Relaxed structures: GaN/Al0.0625Ga0.9375N on GaN(10−10)

Each layer is strained to the substrate's lattice, and an alloy is one quasirandom cell.

A superlattice of the two layers (Al2Ga62N64), relaxed in r2SCAN:
128
Lattice="10.362 0 0 0 6.364 0 0 0 22.011" pbc="T T T"
N 0.654 1.594 0.913
Ga 3.882 1.591 0.921
N 5.834 1.591 0.924
Ga 9.063 1.592 0.919
N 0.654 4.77 0.913
Ga 3.882 4.773 0.921
N 5.834 4.773 0.924
Ga 9.063 4.772 0.919
Ga 1.29 0 1.833
N 3.242 0 1.838
Ga 6.473 0 1.841
N 8.426 0 1.838
Ga 1.291 3.182 1.838
N 3.243 3.182 1.84
Ga 6.473 3.182 1.842
N 8.425 3.182 1.839
N 0.654 0 3.673
Ga 3.881 0 3.675
N 5.833 0 3.677
Ga 9.063 0 3.675
N 0.653 3.182 3.675
Ga 3.881 3.182 3.676
N 5.833 3.182 3.677
Ga 9.063 3.182 3.676
Ga 1.291 1.591 4.595
N 3.242 1.591 4.594
Ga 6.473 1.591 4.594
N 8.425 1.591 4.594
Ga 1.291 4.773 4.595
N 3.242 4.773 4.594
Ga 6.473 4.773 4.594
N 8.425 4.773 4.594
N 0.653 1.592 6.433
Ga 3.881 1.591 6.43
N 5.834 1.591 6.431
Ga 9.063 1.591 6.43
N 0.653 4.772 6.433
Ga 3.881 4.773 6.43
N 5.834 4.773 6.431
Ga 9.063 4.773 6.43
N 3.243 0 7.347
Ga 6.472 0 7.348
N 8.424 0 7.347
N 3.242 3.182 7.349
Ga 6.474 3.182 7.348
N 8.426 3.182 7.349
Ga 1.291 0 7.35
Ga 1.29 3.182 7.357
N 0.652 0 9.187
Ga 3.882 0 9.183
N 5.835 0 9.184
Ga 9.063 0 9.184
N 0.654 3.182 9.2
Ga 3.883 3.182 9.185
N 5.836 3.182 9.185
Ga 9.063 3.182 9.187
Ga 1.291 1.586 10.115
N 3.243 1.591 10.1
Ga 6.473 1.59 10.103
N 8.427 1.591 10.104
Ga 1.291 4.778 10.115
N 3.243 4.773 10.1
Ga 6.473 4.774 10.103
N 8.427 4.774 10.104
Ga 3.872 1.585 11.939
N 5.826 1.589 11.937
Ga 9.073 1.588 11.939
Ga 3.872 4.779 11.939
N 5.826 4.775 11.937
Ga 9.073 4.776 11.939
N 0.67 1.553 11.967
N 0.67 4.811 11.967
N 3.187 0 12.85
N 3.242 3.182 12.849
Ga 6.471 3.182 12.848
N 8.427 3.182 12.846
Al 1.288 0 12.858
Ga 6.472 0 12.851
N 8.421 0 12.851
Ga 1.29 3.182 12.852
N 0.67 0 14.649
Ga 3.872 0 14.676
N 5.827 0 14.683
Ga 9.073 0 14.682
N 0.649 3.182 14.686
Ga 3.882 3.182 14.683
N 5.836 3.182 14.684
Ga 9.062 3.182 14.684
Ga 1.291 1.59 15.6
N 3.242 1.591 15.597
Ga 6.471 1.589 15.601
N 8.427 1.588 15.6
Ga 1.291 4.774 15.6
N 3.242 4.773 15.598
Ga 6.471 4.775 15.601
N 8.427 4.776 15.6
Ga 3.872 1.596 17.435
N 5.827 1.593 17.435
Ga 9.073 1.593 17.433
Ga 3.872 4.768 17.435
N 5.827 4.771 17.435
Ga 9.073 4.771 17.433
N 0.67 1.625 17.452
N 0.67 4.739 17.452
Ga 1.29 0 18.345
N 3.242 0 18.348
Ga 6.471 0 18.347
N 8.428 0 18.344
Al 1.288 3.182 18.339
N 3.187 3.182 18.344
Ga 6.471 3.182 18.348
N 8.42 3.182 18.345
N 0.669 3.182 20.126
N 0.65 0 20.181
Ga 3.881 0 20.182
N 5.835 0 20.184
Ga 9.062 0 20.181
Ga 3.87 3.182 20.172
N 5.824 3.182 20.18
Ga 9.073 3.182 20.175
Ga 1.29 1.598 21.085
N 3.242 1.591 21.097
Ga 6.47 1.593 21.098
N 8.425 1.595 21.095
Ga 1.29 4.766 21.085
N 3.242 4.773 21.097
Ga 6.47 4.771 21.098
N 8.425 4.77 21.095
